Relaxed structures from a DFT study of an adlayer of atomic P on Mo(110)

They can include metastable forms and reference structures, such as a clean host or a free molecule. Learned potentials proposed many of the starting structures, and made any amorphous part.

A slab (Mo64P16), relaxed in rev-vdW-DF2 with the first 32 atoms held:
80
Lattice="10.9074 0 0 -3.6358 10.2836 0 0 0 22.5" pbc="T T F"
Mo 0 0 6
Mo 2.727 0 6
Mo 5.454 0 6
Mo 8.181 0 6
Mo -0.909 2.571 6
Mo 1.818 2.571 6
Mo 4.545 2.571 6
Mo 7.272 2.571 6
Mo -1.818 5.142 6
Mo 0.909 5.142 6
Mo 3.636 5.142 6
Mo 6.363 5.142 6
Mo -2.727 7.713 6
Mo 0 7.713 6
Mo 2.727 7.713 6
Mo 5.454 7.713 6
Mo 0.909 1.285 8.226
Mo 3.636 1.285 8.226
Mo 6.363 1.285 8.226
Mo 9.089 1.285 8.226
Mo 0 3.856 8.226
Mo 2.727 3.856 8.226
Mo 5.454 3.856 8.226
Mo 8.181 3.856 8.226
Mo -0.909 6.427 8.226
Mo 1.818 6.427 8.226
Mo 4.545 6.427 8.226
Mo 7.272 6.427 8.226
Mo -1.818 8.998 8.226
Mo 0.909 8.998 8.226
Mo 3.636 8.998 8.226
Mo 6.363 8.998 8.226
Mo 2.716 0.008 10.374
Mo 1.824 2.571 10.443
Mo 4.567 2.583 10.399
Mo 3.619 5.149 10.441
Mo 6.385 5.126 10.401
Mo 5.441 7.726 10.441
Mo 8.177 7.688 10.399
Mo -3.634 10.278 10.443
Mo -0.877 2.548 10.483
Mo 7.29 2.562 10.472
Mo -1.804 5.128 10.472
Mo 0.923 5.166 10.485
Mo 0.027 7.689 10.478
Mo 2.714 7.722 10.509
Mo 1.85 10.266 10.478
Mo 4.527 10.263 10.485
Mo 3.641 1.285 12.541
Mo -1.816 8.993 12.541
Mo 9.036 1.167 12.636
Mo 0.094 3.946 12.636
Mo 5.494 3.874 12.567
Mo 4.616 6.377 12.587
Mo 7.268 6.384 12.567
Mo 2.813 3.769 12.706
Mo 6.473 8.946 12.706
Mo 0.808 9.07 12.682
Mo 0.932 1.27 12.803
Mo 6.301 1.363 12.786
Mo 8.267 3.795 12.791
Mo -1.002 6.46 12.786
Mo 1.921 6.471 12.945
Mo 3.628 8.887 12.945
P 2.652 0.053 14.396
P 4.486 2.476 14.494
P 9.978 2.585 14.533
P -2.657 7.8 14.494
P 10.449 0.316 14.617
P 1.367 2.898 14.617
P 3.344 5.301 14.626
P 5.207 7.935 14.626
P 7.762 0.417 14.682
P 6.68 3.057 14.667
P 0.376 5.398 14.682
P 8.434 5.538 14.667
P 5.66 5.639 14.724
P 0.392 7.61 14.683
P 2.046 9.948 14.683
P 2.777 7.678 14.957

A slab (Mo64P17), relaxed in rev-vdW-DF2 with the first 32 atoms held:
81
Lattice="10.9074 0 0 -3.6358 10.2836 0 0 0 22.5" pbc="T T F"
Mo 0 0 6
Mo 2.727 0 6
Mo 5.454 0 6
Mo 8.181 0 6
Mo -0.909 2.571 6
Mo 1.818 2.571 6
Mo 4.545 2.571 6
Mo 7.272 2.571 6
Mo -1.818 5.142 6
Mo 0.909 5.142 6
Mo 3.636 5.142 6
Mo 6.363 5.142 6
Mo -2.727 7.713 6
Mo 0 7.713 6
Mo 2.727 7.713 6
Mo 5.454 7.713 6
Mo 0.909 1.285 8.226
Mo 3.636 1.285 8.226
Mo 6.363 1.285 8.226
Mo 9.089 1.285 8.226
Mo 0 3.856 8.226
Mo 2.727 3.856 8.226
Mo 5.454 3.856 8.226
Mo 8.181 3.856 8.226
Mo -0.909 6.427 8.226
Mo 1.818 6.427 8.226
Mo 4.545 6.427 8.226
Mo 7.272 6.427 8.226
Mo -1.818 8.998 8.226
Mo 0.909 8.998 8.226
Mo 3.636 8.998 8.226
Mo 6.363 8.998 8.226
Mo 0.005 0 10.356
Mo 8.167 0.012 10.443
Mo 1.808 2.578 10.363
Mo 3.638 5.137 10.356
Mo 2.711 7.722 10.443
Mo 5.455 7.712 10.353
Mo 4.567 2.562 10.457
Mo 7.27 2.568 10.527
Mo 9.98 2.595 10.483
Mo -1.816 5.141 10.54
Mo 6.387 5.123 10.475
Mo 0.88 5.152 10.483
Mo -2.701 7.696 10.475
Mo 0.002 7.715 10.527
Mo -0.893 10.266 10.457
Mo 1.83 10.275 10.525
Mo 0.913 1.285 12.519
Mo 2.728 3.852 12.519
Mo 4.546 6.422 12.503
Mo 6.368 8.999 12.503
Mo 3.555 1.342 12.644
Mo 9.177 1.194 12.686
Mo 1.934 6.375 12.686
Mo 7.176 6.495 12.749
Mo 3.735 8.928 12.685
Mo 0.102 3.784 12.807
Mo 5.353 3.916 12.763
Mo -1.907 9.073 12.763
Mo 6.372 1.258 12.872
Mo 8.171 3.864 12.853
Mo -0.919 6.434 12.853
Mo 0.938 8.999 12.872
P 1.817 2.571 14.382
P 3.67 5.124 14.386
P 5.476 7.697 14.378
P -3.608 10.257 14.386
P 7.833 0.18 14.597
P 9.427 2.697 14.594
P 0.599 5.639 14.594
P 2.441 7.981 14.597
P 4.782 2.28 14.677
P 6.505 4.985 14.741
P -2.532 7.631 14.741
P -0.556 10.157 14.677
P 6.978 2.778 14.83
P 8.731 5.396 14.77
P -0.293 7.921 14.83
P 1.821 10.282 14.822
P 0.208 3.709 15.62

A slab (Mo64P17), relaxed in rev-vdW-DF2 with the first 32 atoms held:
81
Lattice="10.9074 0 0 -3.6358 10.2836 0 0 0 22.5" pbc="T T F"
Mo 0 0 6
Mo 2.727 0 6
Mo 5.454 0 6
Mo 8.181 0 6
Mo -0.909 2.571 6
Mo 1.818 2.571 6
Mo 4.545 2.571 6
Mo 7.272 2.571 6
Mo -1.818 5.142 6
Mo 0.909 5.142 6
Mo 3.636 5.142 6
Mo 6.363 5.142 6
Mo -2.727 7.713 6
Mo 0 7.713 6
Mo 2.727 7.713 6
Mo 5.454 7.713 6
Mo 0.909 1.285 8.226
Mo 3.636 1.285 8.226
Mo 6.363 1.285 8.226
Mo 9.089 1.285 8.226
Mo 0 3.856 8.226
Mo 2.727 3.856 8.226
Mo 5.454 3.856 8.226
Mo 8.181 3.856 8.226
Mo -0.909 6.427 8.226
Mo 1.818 6.427 8.226
Mo 4.545 6.427 8.226
Mo 7.272 6.427 8.226
Mo -1.818 8.998 8.226
Mo 0.909 8.998 8.226
Mo 3.636 8.998 8.226
Mo 6.363 8.998 8.226
Mo 5.428 0.006 10.434
Mo 8.162 0.008 10.385
Mo -0.907 2.565 10.37
Mo 1.826 2.562 10.436
Mo 0.924 5.13 10.368
Mo 2.731 7.722 10.367
Mo 4.538 2.592 10.488
Mo 7.253 2.598 10.456
Mo 3.669 5.125 10.458
Mo 6.377 5.16 10.519
Mo 9.08 5.162 10.475
Mo -0.025 7.729 10.501
Mo 5.48 7.709 10.498
Mo 8.177 7.707 10.544
Mo 7.281 10.246 10.489
Mo -0.931 10.266 10.475
Mo 9.059 1.272 12.531
Mo 0.041 3.843 12.51
Mo 1.831 6.39 12.49
Mo 3.603 9.07 12.537
Mo 3.591 1.228 12.66
Mo 0.823 1.322 12.68
Mo 6.308 1.312 12.7
Mo 8.323 3.792 12.746
Mo 4.414 6.518 12.707
Mo 0.947 8.928 12.707
Mo 2.722 3.851 12.775
Mo 5.565 3.997 12.776
Mo -0.806 6.33 12.783
Mo 6.242 9.057 12.814
Mo 7.304 6.427 12.902
Mo -1.845 8.953 12.884
P 9.914 2.556 14.439
P 0.941 5.21 14.445
P 2.636 7.673 14.425
P 8.364 0.037 14.496
P 4.396 2.598 14.552
P 6.918 2.757 14.636
P 1.294 2.922 14.65
P 4.053 4.864 14.65
P 5.746 7.253 14.605
P -0.15 7.88 14.747
P 2.555 10.01 14.723
P -0.395 10.084 14.658
P -2.947 10.167 14.679
P 8.802 5.247 14.764
P -2.386 7.498 14.829
P 6.516 5.003 14.895
P 6.237 9.114 15.712

A slab (Mo64P17), relaxed in rev-vdW-DF2 with the first 32 atoms held:
81
Lattice="10.9074 0 0 -3.6358 10.2836 0 0 0 22.5" pbc="T T F"
Mo 0 0 6
Mo 2.727 0 6
Mo 5.454 0 6
Mo 8.181 0 6
Mo -0.909 2.571 6
Mo 1.818 2.571 6
Mo 4.545 2.571 6
Mo 7.272 2.571 6
Mo -1.818 5.142 6
Mo 0.909 5.142 6
Mo 3.636 5.142 6
Mo 6.363 5.142 6
Mo -2.727 7.713 6
Mo 0 7.713 6
Mo 2.727 7.713 6
Mo 5.454 7.713 6
Mo 0.909 1.285 8.226
Mo 3.636 1.285 8.226
Mo 6.363 1.285 8.226
Mo 9.089 1.285 8.226
Mo 0 3.856 8.226
Mo 2.727 3.856 8.226
Mo 5.454 3.856 8.226
Mo 8.181 3.856 8.226
Mo -0.909 6.427 8.226
Mo 1.818 6.427 8.226
Mo 4.545 6.427 8.226
Mo 7.272 6.427 8.226
Mo -1.818 8.998 8.226
Mo 0.909 8.998 8.226
Mo 3.636 8.998 8.226
Mo 6.363 8.998 8.226
Mo 5.453 0.013 10.359
Mo -0.882 2.534 10.448
Mo 7.275 2.57 10.37
Mo 0.937 5.133 10.433
Mo 9.08 5.142 10.361
Mo -0.002 7.711 10.353
Mo 0.007 -0.001 10.521
Mo 2.71 0.02 10.463
Mo 1.848 2.555 10.522
Mo 4.528 2.59 10.46
Mo 3.643 5.137 10.533
Mo 6.347 5.161 10.498
Mo 2.76 7.694 10.454
Mo 5.453 7.695 10.533
Mo 8.154 7.718 10.491
Mo 4.557 10.272 10.468
Mo 6.356 1.278 12.518
Mo 8.242 3.841 12.532
Mo -0.905 6.404 12.523
Mo 0.922 8.985 12.486
Mo -0.041 3.898 12.587
Mo 5.583 3.755 12.721
Mo 1.714 6.494 12.704
Mo -1.694 8.935 12.709
Mo 3.546 9.065 12.725
Mo 3.738 1.223 12.77
Mo 8.994 1.327 12.753
Mo 7.392 6.349 12.83
Mo 6.331 8.983 12.757
Mo 0.917 1.273 12.872
Mo 2.752 3.867 12.876
Mo 4.498 6.43 12.903
P -1.813 5.168 14.417
P -0.02 7.718 14.369
P 7.283 2.685 14.454
P 7.785 8.216 14.539
P 1.655 10.238 14.454
P -0.493 2.512 14.617
P 1.175 4.884 14.584
P 5.808 5.326 14.615
P 2.396 0.211 14.656
P 10.315 0.311 14.7
P 7.55 0.422 14.707
P 4.246 2.84 14.686
P 2.853 7.448 14.71
P 4.954 8.172 14.676
P 1.98 2.418 14.798
P 3.446 5.239 14.882
P 7.478 6.337 15.641

A slab (Mo64P17), relaxed in rev-vdW-DF2 with the first 32 atoms held:
81
Lattice="10.9074 0 0 -3.6358 10.2836 0 0 0 22.5" pbc="T T F"
Mo 0 0 6
Mo 2.727 0 6
Mo 5.454 0 6
Mo 8.181 0 6
Mo -0.909 2.571 6
Mo 1.818 2.571 6
Mo 4.545 2.571 6
Mo 7.272 2.571 6
Mo -1.818 5.142 6
Mo 0.909 5.142 6
Mo 3.636 5.142 6
Mo 6.363 5.142 6
Mo -2.727 7.713 6
Mo 0 7.713 6
Mo 2.727 7.713 6
Mo 5.454 7.713 6
Mo 0.909 1.285 8.226
Mo 3.636 1.285 8.226
Mo 6.363 1.285 8.226
Mo 9.089 1.285 8.226
Mo 0 3.856 8.226
Mo 2.727 3.856 8.226
Mo 5.454 3.856 8.226
Mo 8.181 3.856 8.226
Mo -0.909 6.427 8.226
Mo 1.818 6.427 8.226
Mo 4.545 6.427 8.226
Mo 7.272 6.427 8.226
Mo -1.818 8.998 8.226
Mo 0.909 8.998 8.226
Mo 3.636 8.998 8.226
Mo 6.363 8.998 8.226
Mo 0.013 0.008 10.366
Mo 8.164 0.024 10.443
Mo 1.814 2.567 10.379
Mo 3.629 5.129 10.361
Mo 2.711 7.717 10.439
Mo 5.456 7.719 10.353
Mo -0.893 10.266 10.45
Mo 5.472 0.001 10.508
Mo 4.58 2.547 10.461
Mo 7.285 2.571 10.53
Mo 9.98 2.601 10.481
Mo 0.872 5.14 10.492
Mo 6.391 5.125 10.461
Mo 9.09 5.135 10.541
Mo -2.688 7.691 10.489
Mo 0.004 7.695 10.51
Mo 0.948 1.294 12.534
Mo 2.738 3.823 12.548
Mo 4.543 6.441 12.506
Mo 6.351 8.985 12.502
Mo 9.215 1.196 12.677
Mo 3.599 1.274 12.68
Mo 5.346 3.946 12.701
Mo 1.918 6.361 12.684
Mo 7.174 6.486 12.745
Mo 3.712 8.947 12.673
Mo -1.907 9.036 12.735
Mo 0.098 3.784 12.795
Mo 0.906 8.969 12.753
Mo 6.409 1.326 12.926
Mo 8.153 3.831 12.902
Mo -0.923 6.414 12.896
P 3.651 5.203 14.38
P 5.457 7.677 14.388
P 7.202 10.197 14.446
P 1.794 2.735 14.503
P 2.387 7.998 14.5
P 7.823 0.199 14.567
P 9.438 2.638 14.613
P 4.956 0.233 14.684
P 2.165 0.535 14.715
P 4.799 2.453 14.663
P 6.551 4.888 14.719
P 0.585 5.705 14.651
P -2.588 7.612 14.73
P -0.422 8.141 14.716
P 8.748 5.389 14.79
P 7.118 2.654 14.933
P 0.114 3.757 15.702

A slab (Mo64P19), relaxed in rev-vdW-DF2 with the first 32 atoms held:
83
Lattice="10.9074 0 0 -3.6358 10.2836 0 0 0 22.5" pbc="T T F"
Mo 0 0 6
Mo 2.727 0 6
Mo 5.454 0 6
Mo 8.181 0 6
Mo -0.909 2.571 6
Mo 1.818 2.571 6
Mo 4.545 2.571 6
Mo 7.272 2.571 6
Mo -1.818 5.142 6
Mo 0.909 5.142 6
Mo 3.636 5.142 6
Mo 6.363 5.142 6
Mo -2.727 7.713 6
Mo 0 7.713 6
Mo 2.727 7.713 6
Mo 5.454 7.713 6
Mo 0.909 1.285 8.226
Mo 3.636 1.285 8.226
Mo 6.363 1.285 8.226
Mo 9.089 1.285 8.226
Mo 0 3.856 8.226
Mo 2.727 3.856 8.226
Mo 5.454 3.856 8.226
Mo 8.181 3.856 8.226
Mo -0.909 6.427 8.226
Mo 1.818 6.427 8.226
Mo 4.545 6.427 8.226
Mo 7.272 6.427 8.226
Mo -1.818 8.998 8.226
Mo 0.909 8.998 8.226
Mo 3.636 8.998 8.226
Mo 6.363 8.998 8.226
Mo 2.711 0.008 10.432
Mo 5.43 0.001 10.357
Mo -0.885 2.556 10.442
Mo 7.307 2.556 10.356
Mo -1.79 5.13 10.36
Mo 0.943 5.131 10.445
Mo -0.033 7.717 10.38
Mo 4.561 10.258 10.445
Mo 1.856 2.564 10.524
Mo 4.542 2.593 10.483
Mo 3.644 5.157 10.512
Mo 6.359 5.158 10.505
Mo 2.749 7.693 10.49
Mo 5.446 7.714 10.517
Mo 8.14 7.725 10.479
Mo -3.627 10.27 10.553
Mo 6.409 1.247 12.474
Mo 8.236 3.829 12.545
Mo -0.949 6.363 12.506
Mo 0.853 9.028 12.489
Mo 0.945 1.294 12.631
Mo 5.561 3.755 12.689
Mo 0.047 3.852 12.693
Mo 7.356 6.362 12.686
Mo 1.691 6.505 12.696
Mo 3.496 9.02 12.686
Mo 3.688 1.214 12.839
Mo 9.118 1.254 12.831
Mo 2.781 3.943 12.832
Mo 6.232 8.91 12.81
Mo 4.571 6.362 12.896
Mo -1.795 8.947 12.896
P 7.275 2.517 14.303
P 5.492 0.145 14.433
P -0.378 2.309 14.518
P 8.839 5.149 14.487
P -0.175 7.779 14.479
P 2.271 0.34 14.559
P 4.122 2.807 14.637
P 2.966 5.733 14.591
P 0.076 5.457 14.731
P 5.853 5.502 14.715
P 4.661 8.116 14.716
P 2.088 8.218 14.722
P 7.636 8.343 14.706
P 5.224 10.21 14.884
P 2.359 3.793 15.383
P 5.87 3.603 15.802
P 7.517 6.437 15.84
P 0.9 1.238 16.05
P 6.94 9.729 16.357

A slab (Mo64P19), relaxed in rev-vdW-DF2 with the first 32 atoms held:
83
Lattice="10.9074 0 0 -3.6358 10.2836 0 0 0 22.5" pbc="T T F"
Mo 0 0 6
Mo 2.727 0 6
Mo 5.454 0 6
Mo 8.181 0 6
Mo -0.909 2.571 6
Mo 1.818 2.571 6
Mo 4.545 2.571 6
Mo 7.272 2.571 6
Mo -1.818 5.142 6
Mo 0.909 5.142 6
Mo 3.636 5.142 6
Mo 6.363 5.142 6
Mo -2.727 7.713 6
Mo 0 7.713 6
Mo 2.727 7.713 6
Mo 5.454 7.713 6
Mo 0.909 1.285 8.226
Mo 3.636 1.285 8.226
Mo 6.363 1.285 8.226
Mo 9.089 1.285 8.226
Mo 0 3.856 8.226
Mo 2.727 3.856 8.226
Mo 5.454 3.856 8.226
Mo 8.181 3.856 8.226
Mo -0.909 6.427 8.226
Mo 1.818 6.427 8.226
Mo 4.545 6.427 8.226
Mo 7.272 6.427 8.226
Mo -1.818 8.998 8.226
Mo 0.909 8.998 8.226
Mo 3.636 8.998 8.226
Mo 6.363 8.998 8.226
Mo 10.876 0.033 10.417
Mo 4.553 2.57 10.351
Mo 6.377 5.142 10.404
Mo 5.421 7.713 10.423
Mo 8.176 7.711 10.357
Mo -0.89 10.266 10.377
Mo 7.333 2.546 10.49
Mo -0.902 2.568 10.542
Mo 1.799 2.599 10.452
Mo -1.775 5.109 10.499
Mo 0.916 5.148 10.537
Mo 3.612 5.137 10.46
Mo 0.051 7.685 10.474
Mo 1.86 10.243 10.465
Mo 4.538 10.278 10.521
Mo 2.739 7.704 10.575
Mo -1.822 8.973 12.447
Mo 3.673 1.28 12.459
Mo 5.439 3.827 12.484
Mo 7.281 6.498 12.496
Mo 6.436 8.988 12.616
Mo 1.053 1.194 12.7
Mo 6.335 1.266 12.673
Mo 2.801 3.752 12.733
Mo -0.959 6.518 12.749
Mo 0.045 3.796 12.848
Mo 8.113 3.949 12.85
Mo 1.868 6.321 12.792
Mo 4.625 6.319 12.785
Mo 3.771 8.991 12.804
Mo 9.198 1.272 12.917
Mo 0.834 9.031 12.913
P 4.436 2.617 14.425
P 2.544 0.128 14.483
P 6.267 5.21 14.48
P 0.214 5.503 14.543
P 10.638 0.308 14.638
P 7.609 0.626 14.622
P 5.238 7.861 14.585
P 2.121 8.099 14.61
P 4.81 0.456 14.738
P 1.074 2.648 14.73
P 9.422 2.988 14.705
P 8.427 5.741 14.696
P -0.827 8.204 14.676
P 7.468 8.224 14.73
P 6.668 2.973 14.754
P 3.331 5.399 14.773
P 2.854 3.49 15.812
P 3.751 9.048 15.82
P 1.707 6.372 15.953

A slab (Mo64P19), relaxed in rev-vdW-DF2 with the first 32 atoms held:
83
Lattice="10.9074 0 0 -3.6358 10.2836 0 0 0 22.5" pbc="T T F"
Mo 0 0 6
Mo 2.727 0 6
Mo 5.454 0 6
Mo 8.181 0 6
Mo -0.909 2.571 6
Mo 1.818 2.571 6
Mo 4.545 2.571 6
Mo 7.272 2.571 6
Mo -1.818 5.142 6
Mo 0.909 5.142 6
Mo 3.636 5.142 6
Mo 6.363 5.142 6
Mo -2.727 7.713 6
Mo 0 7.713 6
Mo 2.727 7.713 6
Mo 5.454 7.713 6
Mo 0.909 1.285 8.226
Mo 3.636 1.285 8.226
Mo 6.363 1.285 8.226
Mo 9.089 1.285 8.226
Mo 0 3.856 8.226
Mo 2.727 3.856 8.226
Mo 5.454 3.856 8.226
Mo 8.181 3.856 8.226
Mo -0.909 6.427 8.226
Mo 1.818 6.427 8.226
Mo 4.545 6.427 8.226
Mo 7.272 6.427 8.226
Mo -1.818 8.998 8.226
Mo 0.909 8.998 8.226
Mo 3.636 8.998 8.226
Mo 6.363 8.998 8.226
Mo 5.447 0.005 10.442
Mo 8.201 0.006 10.371
Mo -0.895 2.588 10.4
Mo 7.216 2.57 10.393
Mo 0.898 5.123 10.4
Mo 9.059 5.163 10.38
Mo 2.728 7.692 10.371
Mo -0.018 7.765 10.393
Mo 0.038 0 10.487
Mo 2.704 0.011 10.546
Mo 1.829 2.563 10.534
Mo 4.527 2.589 10.546
Mo 3.649 5.106 10.487
Mo 6.327 5.159 10.547
Mo 5.492 7.686 10.476
Mo 8.152 7.741 10.547
Mo 8.138 3.79 12.514
Mo -0.86 6.49 12.514
Mo 3.643 8.993 12.504
Mo 6.416 1.205 12.65
Mo 9.072 1.349 12.552
Mo -0.099 3.926 12.646
Mo 1.752 6.423 12.552
Mo 1.003 8.975 12.65
Mo 4.419 6.493 12.706
Mo 6.259 9.095 12.706
Mo 3.677 1.256 12.76
Mo 0.826 1.369 12.768
Mo 2.62 3.906 12.768
Mo 5.543 3.897 12.986
Mo -1.827 8.9 12.987
Mo 7.229 6.457 13.292
P 9.07 5.155 14.218
P 8.225 0.034 14.432
P 2.71 7.66 14.432
P 2.441 2.131 14.578
P -0.8 2.317 14.573
P 4.224 5.018 14.643
P 1.184 5.124 14.573
P 5.563 7.635 14.626
P -3.323 9.77 14.643
P 5.209 2.058 14.722
P 7.225 3.009 14.72
P -0.429 7.61 14.721
P -0.204 9.829 14.722
P 2.294 9.947 14.672
P 6.365 5.074 15.194
P -2.662 7.734 15.194
P 0.765 1.278 15.824
P 2.685 3.995 15.824
P -0.515 4.221 15.751

A slab (Mo64P19), relaxed in rev-vdW-DF2 with the first 32 atoms held:
83
Lattice="10.9074 0 0 -3.6358 10.2836 0 0 0 22.5" pbc="T T F"
Mo 0 0 6
Mo 2.727 0 6
Mo 5.454 0 6
Mo 8.181 0 6
Mo -0.909 2.571 6
Mo 1.818 2.571 6
Mo 4.545 2.571 6
Mo 7.272 2.571 6
Mo -1.818 5.142 6
Mo 0.909 5.142 6
Mo 3.636 5.142 6
Mo 6.363 5.142 6
Mo -2.727 7.713 6
Mo 0 7.713 6
Mo 2.727 7.713 6
Mo 5.454 7.713 6
Mo 0.909 1.285 8.226
Mo 3.636 1.285 8.226
Mo 6.363 1.285 8.226
Mo 9.089 1.285 8.226
Mo 0 3.856 8.226
Mo 2.727 3.856 8.226
Mo 5.454 3.856 8.226
Mo 8.181 3.856 8.226
Mo -0.909 6.427 8.226
Mo 1.818 6.427 8.226
Mo 4.545 6.427 8.226
Mo 7.272 6.427 8.226
Mo -1.818 8.998 8.226
Mo 0.909 8.998 8.226
Mo 3.636 8.998 8.226
Mo 6.363 8.998 8.226
Mo 2.713 0.008 10.374
Mo 7.304 2.544 10.444
Mo 4.548 2.564 10.387
Mo -1.78 5.132 10.407
Mo 6.345 5.14 10.405
Mo 0.024 7.692 10.425
Mo 8.157 7.74 10.396
Mo 1.83 10.244 10.394
Mo 10.865 0.025 10.48
Mo -0.856 2.546 10.514
Mo 1.81 2.602 10.495
Mo 0.93 5.138 10.52
Mo 2.746 7.667 10.512
Mo 5.417 7.719 10.495
Mo 4.596 10.251 10.513
Mo 3.644 5.13 10.555
Mo 6.332 1.217 12.539
Mo 7.281 6.356 12.54
Mo -1.805 8.977 12.509
Mo 3.741 1.277 12.571
Mo 8.256 3.923 12.554
Mo -0.951 6.46 12.581
Mo 0.815 8.969 12.552
Mo 1.09 1.217 12.748
Mo 2.842 3.816 12.686
Mo 5.608 3.797 12.717
Mo 3.597 9.019 12.721
Mo 9.022 1.393 12.928
Mo 1.754 6.396 12.895
Mo 4.66 6.454 12.903
Mo 6.465 8.865 12.909
Mo 0.022 3.85 12.956
P 10.437 0.366 14.477
P 7.17 2.606 14.501
P 4.369 2.774 14.508
P 2.048 8.425 14.54
P 6.021 5.353 14.616
P 0.025 5.614 14.629
P 7.914 7.851 14.607
P 2.392 0.249 14.698
P 7.503 0.356 14.676
P 1.202 2.737 14.722
P 3.231 5.526 14.695
P 8.282 5.608 14.72
P 4.905 8.135 14.668
P -0.778 8.338 14.723
P 9.339 3.127 14.755
P 4.65 0.649 14.881
P 1.712 6.655 15.788
P 2.87 3.666 15.881
P 0.729 1.016 16.204

A slab (Mo64P20), relaxed in rev-vdW-DF2 with the first 32 atoms held:
84
Lattice="10.9074 0 0 -3.6358 10.2836 0 0 0 22.5" pbc="T T F"
Mo 0 0 6
Mo 2.727 0 6
Mo 5.454 0 6
Mo 8.181 0 6
Mo -0.909 2.571 6
Mo 1.818 2.571 6
Mo 4.545 2.571 6
Mo 7.272 2.571 6
Mo -1.818 5.142 6
Mo 0.909 5.142 6
Mo 3.636 5.142 6
Mo 6.363 5.142 6
Mo -2.727 7.713 6
Mo 0 7.713 6
Mo 2.727 7.713 6
Mo 5.454 7.713 6
Mo 0.909 1.285 8.226
Mo 3.636 1.285 8.226
Mo 6.363 1.285 8.226
Mo 9.089 1.285 8.226
Mo 0 3.856 8.226
Mo 2.727 3.856 8.226
Mo 5.454 3.856 8.226
Mo 8.181 3.856 8.226
Mo -0.909 6.427 8.226
Mo 1.818 6.427 8.226
Mo 4.545 6.427 8.226
Mo 7.272 6.427 8.226
Mo -1.818 8.998 8.226
Mo 0.909 8.998 8.226
Mo 3.636 8.998 8.226
Mo 6.363 8.998 8.226
Mo 5.481 0.03 10.427
Mo 4.539 2.561 10.42
Mo 7.277 2.591 10.428
Mo 9.977 2.579 10.384
Mo -0.006 7.673 10.38
Mo -0.936 10.262 10.426
Mo 1.856 2.547 10.491
Mo 0.941 5.141 10.455
Mo 3.621 5.131 10.47
Mo 9.073 5.129 10.473
Mo 6.413 5.183 10.458
Mo 2.765 7.683 10.475
Mo 5.462 7.723 10.513
Mo -3.622 10.269 10.469
Mo 4.521 10.251 10.488
Mo 8.171 7.722 10.555
Mo 0.902 8.911 12.425
Mo 9.073 1.322 12.509
Mo 5.479 3.825 12.473
Mo 0.851 1.279 12.627
Mo 0.014 3.779 12.568
Mo -0.841 6.399 12.644
Mo 3.667 1.197 12.677
Mo 4.612 6.417 12.669
Mo 6.411 1.368 12.784
Mo 2.73 3.865 12.841
Mo 1.861 6.425 12.786
Mo -1.725 9.029 12.764
Mo 6.322 9.061 12.848
Mo 8.198 3.803 12.864
Mo 7.367 6.383 12.908
Mo 3.495 8.998 12.881
P 4.545 2.649 14.37
P 0.073 7.831 14.399
P 1.554 10.028 14.428
P 9.889 2.718 14.513
P 0.971 4.745 14.521
P 7.987 0.372 14.571
P 2.178 0.848 14.604
P 5.983 4.885 14.593
P 4.972 7.851 14.603
P 7.685 8.284 14.617
P -1.852 5.486 14.673
P 10.19 0.501 14.76
P 3.706 5.605 14.844
P 6.436 1.712 15.499
P 7.843 3.499 15.479
P 2.791 3.619 15.455
P 1.888 6.842 15.575
P 3.175 8.719 15.6
P -1.44 9.149 15.596
P 7.283 6.464 15.721

A slab (Mo64P20), relaxed in rev-vdW-DF2 with the first 32 atoms held:
84
Lattice="10.9074 0 0 -3.6358 10.2836 0 0 0 22.5" pbc="T T F"
Mo 0 0 6
Mo 2.727 0 6
Mo 5.454 0 6
Mo 8.181 0 6
Mo -0.909 2.571 6
Mo 1.818 2.571 6
Mo 4.545 2.571 6
Mo 7.272 2.571 6
Mo -1.818 5.142 6
Mo 0.909 5.142 6
Mo 3.636 5.142 6
Mo 6.363 5.142 6
Mo -2.727 7.713 6
Mo 0 7.713 6
Mo 2.727 7.713 6
Mo 5.454 7.713 6
Mo 0.909 1.285 8.226
Mo 3.636 1.285 8.226
Mo 6.363 1.285 8.226
Mo 9.089 1.285 8.226
Mo 0 3.856 8.226
Mo 2.727 3.856 8.226
Mo 5.454 3.856 8.226
Mo 8.181 3.856 8.226
Mo -0.909 6.427 8.226
Mo 1.818 6.427 8.226
Mo 4.545 6.427 8.226
Mo 7.272 6.427 8.226
Mo -1.818 8.998 8.226
Mo 0.909 8.998 8.226
Mo 3.636 8.998 8.226
Mo 6.363 8.998 8.226
Mo -0.909 2.571 10.417
Mo 4.545 2.571 10.418
Mo 0 7.713 10.416
Mo 5.454 7.712 10.416
Mo 0.038 0.014 10.452
Mo 5.492 0.015 10.452
Mo 1.818 2.571 10.48
Mo 7.271 2.571 10.481
Mo 3.598 5.127 10.452
Mo 9.051 5.127 10.452
Mo 0.947 5.157 10.452
Mo 6.401 5.156 10.452
Mo -2.727 7.713 10.481
Mo 2.727 7.713 10.482
Mo -0.947 10.269 10.452
Mo 4.507 10.269 10.452
Mo 3.646 1.306 12.533
Mo 9.099 1.304 12.533
Mo -0.009 3.836 12.531
Mo 5.445 3.837 12.534
Mo -0.898 6.447 12.531
Mo 4.554 6.447 12.533
Mo 0.899 8.979 12.533
Mo 6.353 8.976 12.531
Mo 0.929 1.304 12.919
Mo 6.383 1.305 12.923
Mo 2.706 3.837 12.921
Mo 8.162 3.838 12.922
Mo 1.837 6.446 12.921
Mo 7.291 6.446 12.92
Mo -1.837 8.98 12.918
Mo 3.617 8.98 12.923
P -0.91 2.571 14.421
P 4.545 2.571 14.424
P -0.002 7.713 14.421
P 5.454 7.713 14.423
P 2.77 0.417 14.593
P 8.228 0.417 14.598
P 0.86 4.726 14.595
P 6.322 4.724 14.595
P -1.769 5.56 14.595
P 3.678 5.56 14.593
P 1.774 9.866 14.594
P 7.225 9.866 14.592
P 1.117 1.649 15.514
P 6.577 1.65 15.518
P 2.511 3.492 15.514
P 7.973 3.492 15.518
P 2.028 6.793 15.515
P 7.487 6.792 15.515
P -2.031 8.633 15.514
P 3.423 8.633 15.517
